Relaxed structures from a DFT study of these cases:
- an O vacancy with added S near the interface of amorphous Al2O3 on amorphous InGaZnO4
- an O vacancy near the interface of amorphous Al2O3 on amorphous InGaZnO4

They can include metastable forms and reference structures, such as a clean host or a free molecule. Learned potentials proposed many of the starting structures, and made any amorphous part.

A periodic cell (Al52Ga20In20O157SZn20, charge +3, net moment 1 μB), relaxed in r2SCAN:
270
Lattice="11 0 0 0 11 0 0 0 25.6374" pbc="T T T"
O 0.343 9.919 0.239
O 5.657 7.007 0.344
Ga 8.386 3.767 0.373
O 7.579 9.531 0.359
In 2.585 3.91 0.533
Zn 7.024 0.339 0.725
Zn 3.6 0.536 0.692
In 3.598 7.468 1.065
O 1.461 7.731 1.13
In 9.474 9.111 1.081
O 5.77 3.163 1.201
Ga 5.669 5.181 1.19
O 9.044 5.331 1.152
In 0.017 6.153 1.218
O 3.831 5.351 1.387
O 9.112 2.628 1.629
O 3.41 9.78 1.556
O 3.1 2.174 1.663
Zn 0.017 2.88 1.675
O 0.451 0.965 1.758
Zn 1.529 9.661 1.848
O 0.967 4.45 2.202
O 5.855 0.275 2.36
O 8.844 10.621 2.484
Ga 5.793 2.095 2.625
O 9.684 7.561 2.555
O 6.413 5.541 2.898
Zn 8.502 5.835 3
O 4.387 7.676 3.039
Ga 10.421 0.299 3.117
Ga 2.853 2.013 3.459
Zn 8.873 2.86 3.532
O 0.455 9.724 3.501
In 4.327 9.863 3.463
O 1.078 6.706 3.68
O 7.174 2.097 3.849
O 4.599 2.688 3.932
Zn 4.993 4.695 4.034
Ga 1.362 4.864 3.994
Ga 10.78 7.99 3.989
O 2.952 0.334 4.131
In 7.41 10.913 4.136
Zn 2.915 7.112 4.205
O 9.397 4.531 4.27
In 6.07 7.318 4.334
O 1.661 3 4.396
O 10.137 1.471 4.504
O 6.064 9.374 4.468
O 3.219 5.199 4.608
O 7.971 6.863 5.005
Zn 1.667 10.179 5.037
O 3.01 8.804 5.091
Ga 5.694 2.399 5.537
O 8.796 10.055 5.48
O 6.172 4.217 5.589
Zn 0.129 2.953 5.667
O 10.682 8.121 5.791
O 6.558 0.862 5.93
O 0.853 4.906 5.908
In 8.348 4.965 5.981
O 5.083 6.805 6.148
In 2.78 4.059 6.426
In 9.786 0.547 6.485
O 4.117 2.338 6.622
In 8.686 8.238 6.598
Zn 0.302 6.526 6.747
O 0.852 10.751 6.712
In 3.867 8.268 6.931
O 9.7 2.644 7.02
Zn 2.696 0.921 7.123
O 1.478 2.532 7.2
Zn 5.684 5.354 7.341
O 4.114 10.375 7.312
O 9.422 6.287 7.405
O 1.751 7.676 7.593
In 6.331 10.786 7.646
O 7.434 4.434 7.796
O 7.029 8.787 7.777
Ga 0.797 9.28 7.854
O 8.418 0.399 8.116
O 4.016 4.522 8.089
In 8.062 2.523 8.491
O 6.059 1.853 8.622
Ga 4.39 2.672 8.562
O 10.093 9.032 8.577
In 0.215 3.033 8.809
Zn 8.546 5.497 9.027
O 3.297 1.141 9.138
O 4.168 8.295 9.059
O 5.909 6.092 9.224
Ga 3.843 10.197 9.214
O 1.915 9.739 9.335
O 10.923 1.097 9.534
O 9.392 3.782 9.638
Zn 2.21 7.623 9.566
In 6.291 8.137 9.63
O 5.674 10.356 9.794
O 1.69 3.882 9.991
In 9.331 10.897 9.955
Zn 1.607 0.478 10.135
Ga 9.955 7.886 10.085
Ga 4.584 5.246 10.174
O 8.285 7.053 10.198
O 0.454 6.91 10.338
O 4.519 3.38 10.375
Zn 6.087 1.224 10.517
O 8.033 1.464 10.567
O 3.139 6.378 10.721
Ga 2.865 2.96 11.157
O 9.732 9.341 11.265
In 1.201 5.335 11.545
O 2.146 1.384 11.713
In 9.126 2.816 11.688
O 3.361 9.348 11.787
O 5.388 5.872 11.905
Zn 7.481 6.246 11.903
Ga 4.187 7.488 11.908
O 5.873 8.423 11.919
O 10.888 3.717 12.141
O 5.207 1.195 12.195
Zn 4.991 10.298 12.341
O 8.133 4.545 12.402
O 2.837 4.219 12.498
O 10.104 1.102 12.761
Ga 9.775 8.869 13.047
Ga 0.924 1.272 13.065
O 8.283 7.68 13.179
Ga 2.259 9.116 13.281
Zn 4.358 4.905 13.357
O 0.533 8.231 13.379
O 3.255 7.339 13.463
Ga 5.936 2.043 13.606
O 0.669 5.552 13.649
Ga 6.686 8.404 13.711
O 7.792 2.21 13.775
O 5.868 3.852 13.914
Al 10.96 3.993 13.887
O 1.458 10.729 13.901
O 6.245 10.156 13.995
Al 7.744 4.074 14.058
O 0.96 2.612 14.307
O 9.449 9.862 14.538
Al 0.66 6.95 14.618
In 9.283 0.994 14.745
O 9.454 3.934 14.856
O 7.433 5.54 15.107
O 3.072 9.223 15.063
O 5.751 7.587 15.21
O 5.299 1.447 15.278
O 4.107 5.7 15.288
Al 3.618 7.508 15.28
O 10.209 7.168 15.579
Al 1.897 10.414 15.638
Al 6.158 10.927 15.581
O 1.967 6.775 15.744
O 3.022 3.397 15.789
Al 5.781 5.72 15.834
Al 9.809 8.911 15.993
Al 1.353 2.522 16.067
Al 2.468 5.055 16.076
Al 8.675 6.412 16.054
O 7.805 0.256 16.16
O 2.195 0.993 16.257
Al 4.55 2.733 16.313
O 10.487 1.861 16.367
O 0.676 4.255 16.398
O 8.195 8.156 16.373
O 0.413 9.632 16.377
Al 9.805 3.538 16.669
O 5.69 4.078 16.65
O 5.489 9.757 16.699
Al 6.492 8.246 16.857
O 8.027 2.756 17.192
O 8.845 5.087 17.29
O 3.979 7.684 17.257
Al 7.19 4.257 17.522
O 6.581 6.361 17.473
O 2.681 10.159 17.647
Al 7.899 1.085 17.716
O 4.287 1.892 17.827
O 2.617 5.218 17.848
Al 4.17 9.346 17.78
Al 2.604 1.034 18.092
O 1.51 2.508 18.079
Al 0.95 9.551 18.085
Al 2.779 6.885 18.312
Al 1.161 4.299 18.441
O 10.269 3.446 18.522
O 6.465 0.45 18.555
O 1.402 7.934 18.584
O 6.784 8.649 18.627
O 10.163 9.018 18.616
O 9.313 0.777 18.726
Al 10.883 1.762 18.726
O 0.127 5.743 18.822
O 0.825 0.154 18.868
Al 7.192 7.032 19.107
Al 9.575 4.982 19.226
Al 5.104 1.405 19.324
Al 10.722 7.408 19.285
O 8.851 6.666 19.377
O 4.539 9.403 19.576
Al 9.493 10.286 19.668
O 3.349 0.895 19.813
S 6.817 4.083 19.824
Al 6.39 10.032 19.785
O 3.526 6.746 19.927
O 6.329 2.543 20.193
O 1.838 4.242 20.266
O 6.055 6.656 20.401
O 0.427 1.888 20.494
O 7.996 10.215 20.521
Al 4.781 7.923 20.691
Al 0.95 0.173 20.755
O 5.552 0.424 20.842
O 2.086 9.773 20.861
Al 3.755 10.539 20.936
O 9.78 4.712 20.977
Al 2.887 5.473 20.971
O 0.091 7.464 21.007
O 10.431 10.346 21.119
Al 1.292 3.027 21.447
O 6.14 8.931 21.446
Al 5.872 5.439 21.645
O 4.286 4.587 21.688
Al 0.077 5.789 21.849
Al 1.663 8.185 21.785
Al 6.678 1.607 21.857
O 3.608 8.254 22.012
O 1.845 6.298 22.119
Al 7.598 9.641 22.143
O 8.285 2.394 22.306
O 2.679 2.431 22.471
Al 8.887 4.255 22.462
O 1 0.434 22.567
O 7.274 5.016 22.637
O 0.488 4.01 22.651
O 3.885 10.944 22.748
Al 4.107 3.328 22.936
Al 10.608 10.245 22.914
O 6.978 0.116 22.999
O 5.634 2.454 23.047
O 9.056 9.099 23.018
O 9.832 5.969 23.129
O 5.29 6.455 23.183
Al 2.472 0.84 23.314
O 0.768 8.833 23.29
Al 4.235 7.863 23.588
Al 5.353 10.81 23.745
Al 9.364 7.504 23.806
Al 8.775 1.786 23.922
Al 6.697 5.877 24.094
O 10.02 0.548 24.229
O 5.41 9.096 24.241
O 9.374 3.573 24.256
Al 0.166 3.961 24.356
O 7.702 7.27 24.378
O 4.098 3.505 24.685
O 2.903 7.918 24.713
O 2.196 0.544 24.98
Al 5.736 2.635 25.031
Al 1.109 8.373 25.021
O 5.223 0.82 25.202
O 7.525 1.976 25.191
O 1.055 5.172 25.243
O 6.747 4.583 25.268
O 10.337 7.678 25.273
Al 6.603 8.312 25.294
O 0.641 2.591 25.365
Al 0.492 0.752 25.53

A periodic cell (Al52Ga20In20O157SZn20, charge +2), relaxed in r2SCAN:
270
Lattice="11 0 0 0 11 0 0 0 25.6374" pbc="T T T"
O 7.614 9.502 0.162
O 0.211 9.907 0.256
Ga 8.328 3.77 0.365
In 2.595 4.015 0.547
Zn 3.51 0.552 0.712
O 5.738 7.232 0.693
Zn 7.073 0.246 0.842
In 9.4 9.048 1.034
Ga 5.708 5.337 1.13
O 9.02 5.357 1.081
In 10.982 6.138 1.058
In 3.595 7.565 1.087
O 1.383 7.735 1.091
O 5.926 3.236 1.264
O 3.855 5.447 1.381
O 3.059 2.221 1.647
O 9.131 2.691 1.641
Zn 0.039 2.9 1.629
O 3.312 9.822 1.617
O 0.395 0.966 1.724
Zn 1.436 9.646 1.861
O 0.978 4.515 2.1
O 5.82 0.279 2.416
O 8.723 10.637 2.398
O 9.65 7.55 2.499
Ga 5.791 2.111 2.636
O 6.417 5.588 2.895
Zn 8.473 5.834 2.942
Ga 10.309 0.32 3.052
O 4.294 7.727 3.104
Ga 2.819 2.044 3.45
Zn 8.852 2.895 3.538
O 0.342 9.744 3.478
In 4.247 9.895 3.53
O 1.055 6.728 3.689
O 7.163 2.107 3.869
O 4.569 2.699 3.918
Ga 1.332 4.891 3.946
Zn 4.977 4.717 3.977
Ga 10.724 7.978 3.96
O 2.878 0.387 4.186
In 7.346 10.935 4.178
O 1.524 3.021 4.254
O 9.369 4.583 4.251
Zn 2.876 7.124 4.287
In 6.037 7.349 4.301
O 10.069 1.459 4.472
O 5.993 9.407 4.529
O 3.188 5.181 4.576
O 7.935 6.931 5.007
Zn 1.549 10.2 5.019
O 2.919 8.854 5.126
Ga 5.707 2.462 5.53
O 6.159 4.271 5.531
O 8.758 10.072 5.471
Zn 0.116 2.966 5.634
O 10.648 8.138 5.76
O 0.849 4.923 5.894
In 8.279 5.02 5.95
O 6.558 0.924 5.975
O 5.021 6.838 6.11
In 2.78 4.121 6.44
In 9.754 0.56 6.478
O 4.132 2.402 6.613
In 8.66 8.265 6.605
Zn 0.272 6.546 6.724
O 0.801 10.768 6.721
In 3.865 8.321 6.928
O 9.72 2.644 7.013
Zn 2.739 0.951 7.055
O 1.493 2.537 7.125
Zn 5.653 5.41 7.336
O 4.127 10.419 7.31
O 9.392 6.321 7.386
O 1.734 7.687 7.586
In 6.32 10.847 7.695
O 7.421 4.432 7.77
O 7.022 8.846 7.812
Ga 0.788 9.292 7.854
O 8.408 0.435 8.135
O 4.002 4.557 8.106
In 8.059 2.563 8.496
Ga 4.38 2.711 8.569
O 10.081 9.052 8.571
O 6.048 1.892 8.668
In 0.218 3.046 8.738
Zn 8.508 5.524 8.999
O 4.173 8.342 9.05
O 3.278 1.179 9.095
O 5.923 6.127 9.225
Ga 3.839 10.239 9.218
O 1.917 9.758 9.323
O 10.88 1.148 9.553
O 9.425 3.829 9.621
Zn 2.22 7.621 9.551
In 6.283 8.156 9.644
O 1.692 3.874 9.929
O 5.64 10.425 9.863
Zn 1.583 0.517 10.049
In 9.3 10.932 9.982
Ga 9.952 7.894 10.066
Ga 4.609 5.273 10.177
O 8.287 7.062 10.206
O 0.451 6.918 10.31
O 4.5 3.4 10.396
Zn 6.071 1.323 10.591
O 8.032 1.532 10.588
O 3.155 6.395 10.722
Ga 2.821 2.955 11.156
O 9.715 9.348 11.254
In 1.169 5.311 11.493
In 9.239 2.869 11.637
O 2.171 1.32 11.66
O 3.395 9.334 11.825
O 5.402 5.902 11.919
Zn 7.475 6.23 11.883
Ga 4.218 7.506 11.903
O 5.901 8.464 11.939
O 0.044 3.585 12.174
O 5.203 1.264 12.299
O 8.164 4.541 12.411
Zn 5.02 10.339 12.358
O 2.737 4.17 12.513
O 10.082 1.081 12.752
Ga 0.924 1.173 12.987
Ga 9.771 8.871 13.029
O 8.291 7.662 13.218
Zn 4.216 4.983 13.262
Ga 2.282 9.056 13.287
O 0.534 8.23 13.365
O 0.561 5.582 13.534
O 3.295 7.282 13.475
Ga 5.864 2.139 13.733
Ga 6.678 8.374 13.733
O 7.703 2.213 13.803
O 1.487 10.661 13.889
Al 0.223 3.912 13.951
O 5.85 4.025 14.072
Al 7.914 4.004 14.052
O 6.218 10.109 14.079
O 1.107 2.407 14.283
O 9.467 9.943 14.481
Al 0.632 6.918 14.577
In 9.282 1.089 14.739
O 9.586 3.684 14.731
O 3.067 9.133 15.11
O 5.84 7.374 15.207
O 7.6 5.309 15.323
O 4.028 5.621 15.314
Al 3.581 7.41 15.318
O 5.346 1.453 15.402
Al 5.752 5.332 15.433
O 10.19 7.242 15.522
Al 1.893 10.346 15.618
O 1.917 6.715 15.735
Al 6.196 10.891 15.661
O 3.127 3.352 15.896
O 0.742 4.204 15.909
Al 9.814 8.982 15.902
Al 1.524 2.424 16.023
Al 2.412 4.987 16.111
Al 8.685 6.541 16.136
O 7.835 0.331 16.207
O 2.317 0.871 16.284
O 8.207 8.283 16.346
O 0.4 9.626 16.412
O 10.658 1.846 16.488
Al 4.62 2.699 16.498
Al 10.036 3.596 16.534
O 5.758 4.077 16.8
O 5.532 9.656 16.756
Al 6.524 8.104 16.886
O 8.23 2.893 16.988
O 9.249 5.218 17.221
Al 7.448 4.471 17.256
O 3.946 7.561 17.311
O 6.988 6.321 17.514
Al 7.917 1.271 17.718
Al 4.192 9.226 17.827
O 2.693 10.024 17.755
O 2.339 5.171 17.923
O 4.29 1.821 17.959
O 1.674 2.487 18.001
Al 2.646 0.923 18.126
Al 0.933 9.507 18.124
O 10.6 3.633 18.375
Al 2.717 6.811 18.392
Al 10.943 1.776 18.468
O 1.268 7.801 18.595
O 6.518 0.637 18.65
O 9.338 0.907 18.704
O 6.803 8.546 18.672
O 0.867 0.181 18.787
O 10.214 9.132 18.812
Al 1.38 4.019 18.919
Al 9.75 5.068 19.05
Al 7.306 6.944 19.201
O 9.045 6.729 19.379
Al 5.026 1.486 19.539
Al 10.704 7.546 19.541
O 4.583 9.3 19.608
S 7.722 3.751 19.687
Al 6.409 10.028 19.722
Al 9.5 10.469 19.723
O 0.253 5.629 19.841
O 3.264 0.828 19.933
O 3.518 6.674 19.979
O 0.49 2.074 20.238
O 6.056 6.298 20.289
O 2.188 4.025 20.513
O 7.992 10.234 20.519
Al 1.056 0.335 20.637
O 9.088 4.263 20.555
O 5.588 2.776 20.667
Al 4.901 7.735 20.716
O 5.545 0.277 20.866
O 2.04 9.812 20.887
Al 5.997 4.61 21.026
Al 3.765 10.418 21.007
Al 2.991 5.458 21.158
O 0.093 7.73 21.234
O 10.471 10.63 21.151
O 6.282 8.672 21.414
Al 1.314 2.809 21.615
Al 0.198 5.906 21.713
Al 6.488 1.636 21.91
O 4.415 4.744 21.898
Al 1.705 8.325 21.872
O 3.68 8.345 21.991
Al 7.545 9.637 22.126
O 1.874 6.366 22.175
O 1.168 0.984 22.318
O 8.177 2.324 22.292
O 0.195 3.994 22.427
Al 8.831 4.168 22.414
O 7.136 4.834 22.433
O 9.659 5.941 22.686
O 3.884 0.019 22.803
O 2.689 2.725 22.851
O 9.041 9.075 22.926
Al 10.489 10.243 22.866
O 6.925 0.096 23.019
Al 4.202 3.496 23.135
O 5.597 2.406 23.268
O 0.854 9.14 23.313
Al 2.529 0.998 23.367
Al 9.278 7.419 23.622
Al 4.173 7.969 23.647
O 5.073 6.522 23.7
Al 6.592 5.774 23.826
Al 8.694 1.739 23.894
Al 5.333 10.874 23.852
O 10.024 0.544 24.103
O 9.306 3.577 24.19
Al 0.123 3.87 24.231
O 7.633 7.166 24.213
O 5.375 9.158 24.272
O 2.825 8.081 24.736
O 4.189 3.596 24.879
O 2.114 0.481 24.957
O 10.348 7.609 25.035
Al 1.054 8.464 25.001
O 1.018 5.102 25.085
O 7.546 1.935 25.243
Al 5.753 2.625 25.157
O 6.744 4.647 25.203
Al 6.579 8.234 25.2
O 5.196 0.827 25.34
O 0.537 2.535 25.283
Al 0.426 0.73 25.507

A periodic cell (Al52Ga20In20O157SZn20, charge +2), relaxed in r2SCAN:
270
Lattice="11 0 0 0 11 0 0 0 25.6374" pbc="T T T"
O 0.368 9.97 0.236
O 5.669 7.095 0.31
Ga 8.399 3.871 0.429
O 7.586 9.617 0.367
In 2.587 3.974 0.602
Zn 7.003 0.411 0.704
Zn 3.635 0.587 0.672
In 3.618 7.547 1.024
O 1.484 7.779 1.11
In 9.477 9.165 1.087
O 5.777 3.227 1.245
Ga 5.676 5.259 1.224
O 9.05 5.421 1.22
In 0.027 6.217 1.241
O 3.843 5.441 1.403
O 3.422 9.829 1.533
O 3.117 2.202 1.676
O 9.142 2.703 1.652
Zn 0.04 2.916 1.69
O 0.478 1.003 1.762
Zn 1.546 9.701 1.848
O 0.982 4.497 2.211
O 5.833 0.314 2.328
O 8.876 10.66 2.499
Ga 5.8 2.123 2.641
O 9.716 7.635 2.574
O 6.42 5.608 2.917
O 4.399 7.735 3.014
Ga 10.452 0.336 3.124
Zn 8.53 5.909 3.068
In 4.345 9.904 3.444
Ga 2.872 2.038 3.469
O 0.492 9.768 3.512
Zn 8.883 2.897 3.552
O 1.092 6.745 3.679
O 7.2 2.09 3.835
O 4.612 2.71 3.948
Ga 1.377 4.9 4.007
Ga 10.81 8.043 4.011
O 2.973 0.359 4.136
Zn 5.011 4.726 4.057
In 7.442 10.943 4.147
Zn 2.944 7.141 4.185
O 9.416 4.555 4.306
In 6.08 7.364 4.323
O 1.664 3.028 4.379
O 6.084 9.418 4.449
O 10.147 1.492 4.513
O 3.228 5.226 4.611
O 7.987 6.891 4.987
O 3.031 8.827 5.088
Zn 1.702 10.211 5.055
O 8.818 10.063 5.483
Ga 5.712 2.427 5.553
O 6.202 4.229 5.558
Zn 0.127 2.974 5.65
O 10.701 8.146 5.813
O 6.58 0.891 5.945
O 0.864 4.921 5.911
In 8.316 4.98 5.992
O 5.096 6.838 6.118
In 2.785 4.071 6.435
In 9.803 0.552 6.499
O 4.134 2.356 6.628
In 8.693 8.252 6.613
O 0.856 10.751 6.72
Zn 0.29 6.526 6.758
In 3.881 8.286 6.93
O 9.719 2.637 7.027
Zn 2.715 0.935 7.131
O 1.485 2.521 7.162
Zn 5.677 5.392 7.343
O 4.118 10.398 7.318
O 9.409 6.305 7.402
O 1.764 7.665 7.582
In 6.325 10.814 7.667
O 7.43 4.414 7.797
O 7.033 8.814 7.786
Ga 0.796 9.261 7.836
O 8.417 0.403 8.116
O 4.02 4.538 8.085
In 8.06 2.528 8.49
O 6.058 1.858 8.644
Ga 4.399 2.693 8.566
O 10.097 9.027 8.582
In 0.21 3.019 8.771
Zn 8.519 5.496 9.026
O 4.183 8.314 9.048
O 3.289 1.161 9.146
O 5.936 6.115 9.219
Ga 3.846 10.208 9.227
O 1.919 9.729 9.317
O 10.893 1.095 9.534
Zn 2.22 7.608 9.549
O 9.403 3.781 9.626
In 6.298 8.142 9.637
O 5.666 10.388 9.82
O 1.693 3.869 9.915
In 9.308 10.88 9.956
Zn 1.575 0.45 10.108
Ga 9.962 7.876 10.093
Ga 4.618 5.261 10.16
O 8.297 7.047 10.204
O 0.462 6.901 10.328
O 4.516 3.388 10.377
Zn 6.073 1.262 10.562
O 8.027 1.457 10.576
O 3.154 6.372 10.7
Ga 2.829 2.919 11.1
O 9.73 9.332 11.274
In 1.207 5.309 11.508
In 9.181 2.808 11.633
O 2.126 1.333 11.684
O 3.373 9.353 11.79
O 5.39 5.896 11.899
Zn 7.465 6.199 11.876
Ga 4.201 7.5 11.877
O 5.88 8.448 11.901
O 10.95 3.657 12.11
O 5.206 1.235 12.261
O 8.14 4.495 12.374
Zn 5.003 10.317 12.363
O 2.727 4.121 12.461
O 10.081 1.101 12.794
Ga 0.919 1.218 13.049
Ga 9.753 8.841 13.057
Zn 4.211 4.916 13.191
O 8.275 7.63 13.18
Ga 2.252 9.064 13.264
O 3.228 7.302 13.414
O 0.511 8.2 13.38
O 0.661 5.526 13.638
Ga 5.881 2.091 13.701
Ga 6.666 8.343 13.698
O 7.724 2.195 13.837
Al 0.058 3.92 13.851
O 1.456 10.673 13.888
O 5.828 3.963 13.962
Al 7.878 4.005 14.031
O 6.242 10.095 14.013
O 1 2.522 14.315
O 9.416 9.858 14.537
Al 0.641 6.916 14.623
In 9.271 1.005 14.782
O 9.543 3.811 14.791
O 5.723 7.373 15.103
O 3.058 9.14 15.064
O 7.505 5.379 15.163
O 3.99 5.584 15.177
Al 3.611 7.408 15.237
O 5.284 1.381 15.338
Al 5.706 5.275 15.329
O 10.184 7.165 15.569
Al 1.871 10.332 15.618
Al 6.18 10.844 15.608
O 3.015 3.308 15.826
O 1.949 6.729 15.754
Al 9.753 8.893 15.983
Al 1.375 2.439 16.076
Al 2.432 4.979 16.067
Al 8.669 6.4 16.083
O 7.793 0.267 16.208
O 2.192 0.89 16.281
O 8.119 8.115 16.331
O 10.535 1.815 16.418
Al 4.507 2.637 16.392
O 0.698 4.198 16.362
O 0.385 9.577 16.375
Al 9.869 3.534 16.639
O 5.646 3.991 16.608
O 5.51 9.606 16.657
Al 6.386 7.974 16.819
O 8.08 2.801 17.062
O 8.985 5.079 17.236
O 4.036 7.584 17.243
Al 7.205 4.377 17.345
O 6.71 6.2 17.512
Al 4.186 9.26 17.749
O 2.676 10.041 17.666
Al 7.842 1.159 17.75
O 2.616 5.152 17.845
O 4.209 1.81 17.9
Al 2.552 0.905 18.119
O 1.544 2.444 18.085
Al 0.941 9.459 18.081
Al 2.801 6.814 18.3
O 6.39 0.35 18.546
O 10.334 3.412 18.503
Al 1.18 4.231 18.49
Al 10.879 1.722 18.645
O 1.393 7.834 18.569
O 6.711 8.445 18.604
O 10.177 8.976 18.623
O 9.296 0.768 18.689
O 0.81 0.104 18.838
O 0.153 5.655 18.928
Al 7.229 6.859 19.117
Al 9.551 4.883 19.246
Al 4.998 1.251 19.346
Al 10.683 7.329 19.275
S 7.401 3.427 19.429
O 8.905 6.621 19.358
O 4.567 9.347 19.566
Al 9.515 10.283 19.623
Al 6.447 9.866 19.651
O 3.338 0.625 19.87
O 3.584 6.706 19.918
O 1.895 4.202 20.293
O 6.12 6.484 20.442
O 8.003 10.125 20.407
O 0.466 1.885 20.461
Al 0.928 0.174 20.724
Al 4.888 7.813 20.683
O 6.543 3.684 20.841
O 1.884 9.626 20.787
O 5.772 1.128 20.854
O 9.749 4.718 21.032
Al 2.902 5.472 20.984
O 10.979 7.454 21.014
Al 3.564 10.169 20.98
O 10.367 10.447 21.124
O 6.146 9 21.381
Al 1.301 3.012 21.467
Al 5.954 5.229 21.659
O 4.244 4.643 21.798
Al 0.048 5.783 21.828
Al 1.495 8.148 21.767
Al 6.752 2.02 21.95
O 3.656 8.397 21.917
O 1.824 6.347 22.069
Al 7.608 9.771 22.09
O 8.402 2.528 22.43
O 1.068 0.395 22.525
O 2.696 2.451 22.511
Al 8.917 4.367 22.58
O 3.934 10.949 22.64
O 0.513 4.03 22.67
O 7.328 5.141 22.771
Al 10.592 10.305 22.909
O 7.011 0.238 22.956
Al 4.071 3.399 23.034
O 9.035 9.182 23.011
O 5.684 2.688 23.205
O 9.873 6.021 23.167
O 5.261 6.553 23.186
Al 2.53 0.838 23.273
O 0.701 8.84 23.281
Al 4.243 7.977 23.538
Al 5.401 10.913 23.668
Al 9.368 7.577 23.799
Al 8.839 1.873 24.018
O 10.086 0.624 24.234
Al 6.639 6.006 24.154
O 5.431 9.199 24.196
O 9.429 3.663 24.376
Al 0.221 4.014 24.389
O 7.715 7.363 24.395
O 2.901 8.026 24.659
O 4.055 3.566 24.775
O 2.238 0.56 24.941
Al 1.103 8.427 25.017
Al 5.744 2.737 25.085
O 5.227 0.897 25.151
O 7.548 2.049 25.243
O 6.743 4.683 25.329
O 1.078 5.243 25.268
O 10.328 7.742 25.286
Al 6.61 8.421 25.269
O 0.708 2.639 25.387
Al 0.553 0.798 25.532
